Relaxed point defects in SnS (Cmcm)

Each is one defect in a periodic cell, named by the atoms that it adds and removes. Nearby atoms may have rearranged, and its site needn't be the most stable one. Unless it was free, the lattice is the bulk crystal's, which may come from another functional.

One interstitial Zn atom (S24Sn24Zn, charge +2), loosely relaxed in r2SCAN+rVV10:
49
Lattice="0 -11.5654 0 -6.0932 -5.7827 8.126 -6.0932 -5.7827 -8.126" pbc="T T T"
S -6.095 -13.456 -7.152
Sn -6.341 -16.012 -7.121
Sn -3.915 -13.042 -5.155
S -8.182 -15.556 -5.098
Sn -7.894 -12.998 -5.121
S -6.211 -9.717 -5.11
Sn -5.756 -7.143 -5.064
S -4.084 -4.023 -5.047
S -8.076 -19.188 -3.056
Sn -6.343 -15.956 -3.051
S -6.106 -13.391 -3.057
Sn -4.688 -10.23 -3.055
S -4.06 -7.737 -3.055
Sn -8.244 -10.176 -3.049
S -4.085 -4.024 -1.058
Sn -9.789 -18.717 -1.009
S -8.186 -15.557 -1.01
Sn -7.892 -13.003 -0.977
S -10.167 -9.741 -1.039
S -6.208 -9.721 -0.997
Sn -1.732 -7.247 -1.041
Sn -5.76 -7.147 -1.035
Sn -3.917 -13.046 -0.946
S -2.138 -9.79 -0.938
Sn -2.198 -4.433 0.873
S -8.122 -19.226 1.017
Sn -10.358 -15.985 1.033
Sn -6.35 -16.013 1.012
S -6.095 -13.457 1.044
S -10.145 -13.434 1.01
S -2.028 -13.444 1
Sn -4.261 -10.2 0.985
S -4.051 -7.649 1.006
Sn -8.282 -10.214 1.143
S -8.231 -15.574 2.966
Sn -3.696 -12.932 3.033
S -6.176 -9.782 3.046
Sn -5.839 -7.233 3.003
Sn -7.824 -13.032 3.067
S -4.074 -3.957 3.057
S -8.167 -19.003 5.07
Zn -8.108 -16.677 5.08
Sn -5.596 -15.805 5.076
S -6.051 -13.36 5.073
Sn -8.333 -10.183 5.076
Sn -4.257 -10.162 5.076
S -4.054 -7.603 5.07
S -6.174 -9.779 7.101
Sn -5.836 -7.232 7.149

One interstitial Zn atom (S24Sn24Zn), relaxed in r2SCAN+rVV10:
49
Lattice="0 -11.5654 0 -6.0932 -5.7827 8.126 -6.0932 -5.7827 -8.126" pbc="T T T"
Sn -6.262 -15.919 -7.045
S -6.012 -13.367 -7.024
S -8.209 -15.557 -5.139
S -6.244 -9.557 -5.087
Sn -5.681 -7.059 -5.063
S -4.062 -3.977 -5.088
Sn -7.731 -12.991 -4.959
Sn -6.616 -16.243 -3.053
Sn -5.324 -10.954 -3.053
Sn -2.353 -4.453 -3.051
S -8.118 -19.035 -3.048
S -6.07 -13.786 -3.046
Sn -8.404 -10.046 -3.047
Zn -3.28 -9.442 -3.046
S -3.97 -7.23 -3.046
Sn -7.735 -12.988 -1.123
S -1.955 -9.679 -1.079
Sn -9.803 -18.657 -0.993
S -8.209 -15.557 -0.957
Sn -3.67 -12.987 -1.021
S -6.251 -9.563 -1.008
Sn -5.684 -7.063 -1.024
S -4.055 -3.977 -1.006
S -10.194 -21.216 -0.934
Sn -1.574 -7.117 -0.936
S -6.011 -13.37 0.926
Sn -10.413 -15.892 1.037
Sn -6.262 -15.923 0.95
S -1.977 -13.378 0.957
S -10.04 -13.347 1.032
Sn -8.364 -10.175 0.994
Sn -4.32 -10.108 0.987
S -3.946 -7.564 0.987
Sn -2.264 -4.387 1.037
S -8.073 -19.167 1.068
Sn -9.764 -18.769 3.05
S -4.096 -15.432 2.963
Sn -7.663 -12.903 2.975
Sn -3.709 -12.873 3.032
S -6.077 -9.676 3.001
Sn -5.729 -7.136 3.034
S -8.052 -15.464 3.11
Sn -6.133 -15.902 5.078
S -5.958 -13.339 5.074
Sn -4.383 -10.153 5.076
S -8.032 -7.638 5.07
S -4 -7.608 5.074
Sn -5.731 -7.132 7.129
S -6.078 -9.673 7.15

One interstitial Zn atom (S24Sn24Zn, charge +1, atomic moments summing to 0.6 μB), loosely relaxed in r2SCAN+rVV10:
49
Lattice="0 -11.5654 0 -6.0932 -5.7827 8.126 -6.0932 -5.7827 -8.126" pbc="T T T"
Sn -6.258 -15.922 -7.006
S -6.011 -13.369 -7.041
S -8.163 -15.526 -5.109
Sn -7.856 -12.969 -5.054
S -6.221 -9.624 -5.118
Sn -5.724 -7.096 -5.064
S -4.101 -3.951 -5.072
Sn -5.19 -10.876 -3.052
S -8.086 -19.125 -3.05
Sn -6.469 -16.063 -3.048
S -6.122 -13.486 -3.047
Sn -8.468 -10.108 -3.049
Zn -3.14 -9.359 -3.046
S -4.015 -7.261 -3.045
Sn -2.34 -4.437 -3.048
S -1.973 -9.699 -1.073
S -10.184 -21.227 -0.986
Sn -9.786 -18.67 -1.004
S -8.167 -15.529 -0.985
Sn -7.856 -12.974 -1.032
Sn -3.653 -12.964 -1.014
S -6.223 -9.627 -0.979
Sn -5.727 -7.098 -1.022
S -4.094 -3.954 -1.02
Sn -1.568 -7.126 -0.935
Sn -6.262 -15.922 0.902
S -6.011 -13.368 0.944
Sn -10.412 -15.924 1.034
S -10.07 -13.376 1.044
S -1.97 -13.403 0.957
Sn -8.38 -10.183 1.001
Sn -4.32 -10.143 0.986
S -3.976 -7.595 0.981
Sn -2.284 -4.399 1.023
S -8.066 -19.189 1.07
Sn -9.744 -18.743 3.046
S -4.09 -15.441 3.015
Sn -7.658 -12.908 2.971
Sn -3.691 -12.882 3.039
S -6.084 -9.71 3.01
Sn -5.746 -7.158 3.03
S -8.067 -15.482 3.105
Sn -6.128 -15.927 5.078
S -5.956 -13.351 5.076
Sn -4.374 -10.168 5.077
S -8.022 -7.632 5.073
S -4.001 -7.623 5.075
S -6.086 -9.708 7.144
Sn -5.745 -7.159 7.131
